Triclinic Rb2Ga2Br5Cl from first principles

This crystal was modelled from RbGaCl3 (P-1; itself a constructed crystal) by replacing 83.3% of the Cl by Br in an ordered pattern.

Method
The geometry is from r2SCAN (our DFT code, 500 eV cutoff). Single-point runs followed with the hybrid HSE06 (VASP). Values from PBEsol (our DFT code) follow a separate relaxation.

Computing times, on virtual CPUs of a shared AMD EPYC server
Method | k-points | One run
r2SCAN (our DFT code) | 4×4×3 | 2.3 min on 1 CPU
PBEsol (our DFT code) | 4×4×3 | 72 s on 1 CPU
r2SCAN+D3(BJ)-ATM (our DFT code) | 4×4×3 | 60 s on 1 CPU
HSE06 (VASP) | 2×2×2 | not given
One run is the wall time to compute the 10-atom cell from scratch, at fixed geometry with those k-points, plus any analysis of its bands, orbitals and charges, which differs between methods.

The formation energy's elemental references include the Br2 molecule.

Structure
The crystal is triclinic (P1). Its primitive cell in POSCAR format:
Rb2Ga2Br5Cl
1.0
7.1276 -1.62 -1.0074
-2.1768 7.0648 -0.0441
-1.4766 2.6351 7.8411
Br Cl Ga Rb
5 1 2 2
Direct
0.1847 0.8124 0.1943
0.2721 0.2387 0.6611
0.7259 0.7589 0.3389
0.3121 0.6856 0.8208
0.6814 0.317 0.1713
0.8388 0.1887 0.8139
0.0724 0.4205 0.6478
0.9185 0.5681 0.3569
0.1927 0.2946 0.2047
0.8013 0.7156 0.7902

Stability
At 0 K, r2SCAN finds no imaginary vibration at the zone centre, though PBEsol finds a vibration that is very soft or unstable.

Properties
Method | Band gap (eV) | Formation energy (eV/atom) | Volume per atom (Å³) | Mean static permittivity
r2SCAN | 3.65 | −1.553 | 36.32 | 5.7
HSE06 | 4.26 | n/a | n/a | n/a
PBEsol | 3.09 | −1.381 | 35.35 | n/a

In r2SCAN the gap is nearly direct; the valence edge is mainly Br p; the conduction edge is mainly Ga s and Br p. The machine-learned potential PET-OMat-S disagrees on the volume per atom, giving 39.55 Å³. Local-orbital LDA in the program CP2K disagrees on the volume per atom, giving 32.26 Å³. TM in the program VASP has no result, as its relaxation didn't settle in 14 steps.